Relaxed structures: P3221 SiO2(10-10) on R-3c Ga2O3(01-12)

1 cell of SiO2(10-10) on 1 of Ga2O3(01-12), with [1-210] along [2-1-10]; the film is strained by +2.3% and −1.2% in the plane and −0.1% along its normal. The learned potential PET-MAD placed the film on the substrate, for up to three pairs of terminations. DFT then relaxed up to 6 Å on each side of the interface, with the rest of the substrate held and the rest of the film rigid, and the same atoms of each slab alone.

The strained slab of P3221 SiO2(10-10) alone (30 O and 15 Si atoms), relaxed in r2SCAN+rVV10:
45
Lattice="4.9855 0 0 0 5.3197 0 0 0 34.56" pbc="T T F"
O 3.468 4.28 6.865
O 0.191 2.036 7.067
Si 3.896 3.014 7.612
Si 1.324 1.244 7.797
O 2.755 1.823 7.873
O 1.044 0.025 8.744
O 4.415 3.275 9.183
Si 0.106 4.571 9.838
O 4.072 0.366 10.404
O 1.053 4.027 11.033
O 2.104 1.666 11.547
Si 3.575 1.034 11.783
Si 1.083 2.798 12.094
O 4.591 2.187 12.32
O 3.516 5.172 12.883
O 1.627 3.4 13.488
Si 2.575 4.581 14.051
O 1.628 0.443 14.616
O 3.516 3.987 15.218
O 4.591 1.655 15.784
Si 1.082 1.043 16.01
Si 3.576 2.798 16.312
O 2.098 2.187 16.538
O 1.023 5.172 17.102
O 4.12 3.4 17.706
Si 0.083 4.581 18.269
O 4.121 0.443 18.834
O 1.023 3.987 19.436
O 2.098 1.655 20.002
Si 3.575 1.043 20.228
Si 1.083 2.798 20.53
O 4.591 2.187 20.756
O 3.516 5.172 21.32
O 1.621 3.404 21.927
Si 2.57 4.586 22.483
O 1.639 0.458 23.056
O 3.504 4.002 23.66
O 4.66 1.721 24.265
Si 1.131 1.058 24.461
Si 3.608 2.834 24.773
O 2.175 2.147 25.018
O 0.989 5.154 25.527
O 4.087 3.502 26.166
Si 4.817 4.854 26.619
O 4.418 0.431 27.762

The interface (20 Ga, 60 O and 15 Si atoms), relaxed in r2SCAN+rVV10:
95
Lattice="4.9855 0 0 0 5.3197 0 0 0 51.2" pbc="T T F"
O 1.763 0.865 6.7
O 0.734 3.525 6.701
Ga 2.32 2.64 7.125
Ga 0.178 5.299 7.125
O 4.029 1.434 7.689
O 3.454 4.095 7.689
Ga 2.539 0.275 8.501
Ga 4.943 2.933 8.501
O 1.713 2.186 8.932
O 0.785 4.846 8.932
O 3.261 0.429 10.286
O 4.22 3.087 10.285
Ga 2.491 2.326 10.657
Ga 0.003 4.985 10.655
O 0.98 1.133 11.414
O 1.513 3.793 11.414
Ga 0 2.605 12.178
Ga 2.493 5.265 12.178
O 3.249 1.842 12.516
O 4.229 4.502 12.516
O 1.736 0.101 13.943
O 0.756 2.76 13.943
Ga 2.493 1.997 14.281
Ga 0 4.657 14.281
O 4.005 0.809 15.045
O 3.473 3.469 15.045
Ga 0 2.281 15.809
Ga 2.493 4.941 15.809
O 1.736 1.518 16.147
O 0.756 4.178 16.147
O 4.229 2.437 17.574
O 3.249 5.097 17.574
Ga 2.493 1.674 17.912
Ga 0 4.333 17.912
O 0.981 0.481 18.675
O 1.514 3.143 18.661
Ga 0.001 1.947 19.421
Ga 2.491 4.61 19.447
O 3.252 1.202 19.794
O 4.228 3.846 19.762
O 0.787 2.135 21.175
O 1.767 4.72 21.197
Ga 0.039 3.998 21.484
Ga 2.522 1.364 21.578
O 4.06 0.147 22.254
O 3.569 2.813 22.401
Ga 0.092 1.559 22.972
Ga 2.597 4.423 23.211
O 1.75 0.833 23.33
O 0.871 3.469 23.499
O 3.674 4.523 24.748
Si 4.984 3.645 24.892
O 4.515 2.066 25.179
O 1.064 4.098 26.003
O 2.339 1.052 26.482
Si 3.831 1.625 26.62
Si 1.306 5.28 27.072
O 4.847 0.622 27.37
O 3.748 2.975 27.524
O 1.905 4.649 28.429
Si 2.915 3.45 28.826
O 2.046 2.2 29.369
O 3.93 3.971 29.969
O 0.02 0.984 30.535
Si 1.497 1.595 30.762
Si 3.99 5.16 31.064
O 2.513 0.452 31.29
O 1.437 2.786 31.853
O 4.534 4.559 32.458
Si 0.497 3.377 33.021
O 4.535 2.196 33.586
O 1.437 3.971 34.188
O 2.512 0.984 34.754
Si 3.989 1.595 34.98
Si 1.497 5.16 35.282
O 0.02 0.452 35.508
O 3.93 2.786 36.071
O 2.042 4.559 36.676
Si 2.99 3.377 37.239
O 2.042 2.196 37.804
O 3.93 3.971 38.406
O 0.02 0.984 38.972
Si 1.497 1.595 39.198
Si 3.987 5.152 39.502
O 2.519 0.466 39.747
O 1.463 2.819 40.264
O 4.484 4.486 40.884
Si 0.522 3.378 41.452
O 4.828 2.102 42.139
O 1.467 4.159 42.538
O 3.189 0.612 43.426
Si 1.744 0.058 43.485
Si 4.313 1.819 43.705
O 0.619 0.84 44.242
O 3.865 3.051 44.493

The strained slab of P3221 SiO2(10-10) alone (30 O and 15 Si atoms), relaxed in r2SCAN+rVV10:
45
Lattice="4.9855 0 0 0 5.3197 0 0 0 34.56" pbc="T T F"
O 4.658 4.757 7.059
Si 0.175 3.712 8.024
O 4.494 2.305 8.395
O 1.395 3.937 9.07
O 2.578 0.943 9.562
Si 4.014 1.628 9.78
Si 1.535 5.177 10.116
O 0.08 0.525 10.312
O 3.906 2.805 10.892
O 2.043 4.582 11.528
Si 2.979 3.383 12.078
O 2.035 2.198 12.642
O 3.925 3.971 13.244
O 0.015 0.983 13.81
Si 1.491 1.594 14.037
Si 3.985 5.159 14.339
O 2.508 0.451 14.565
O 1.432 2.785 15.128
O 4.529 4.558 15.733
Si 0.492 3.376 16.296
O 4.53 2.195 16.861
O 1.432 3.971 17.463
O 2.507 0.983 18.029
Si 3.984 1.594 18.255
Si 1.492 5.159 18.557
O 0.015 0.451 18.783
O 3.925 2.785 19.346
O 2.037 4.558 19.951
Si 2.984 3.376 20.514
O 2.037 2.195 21.079
O 3.925 3.971 21.681
O 0.015 0.983 22.247
Si 1.491 1.594 22.473
Si 3.982 5.151 22.777
O 2.514 0.465 23.022
O 1.458 2.818 23.539
O 4.479 4.485 24.159
Si 0.517 3.378 24.727
O 4.823 2.101 25.415
O 1.462 4.158 25.813
O 3.184 0.611 26.701
Si 1.739 0.057 26.76
Si 4.308 1.818 26.98
O 0.614 0.839 27.517
O 3.86 3.05 27.768
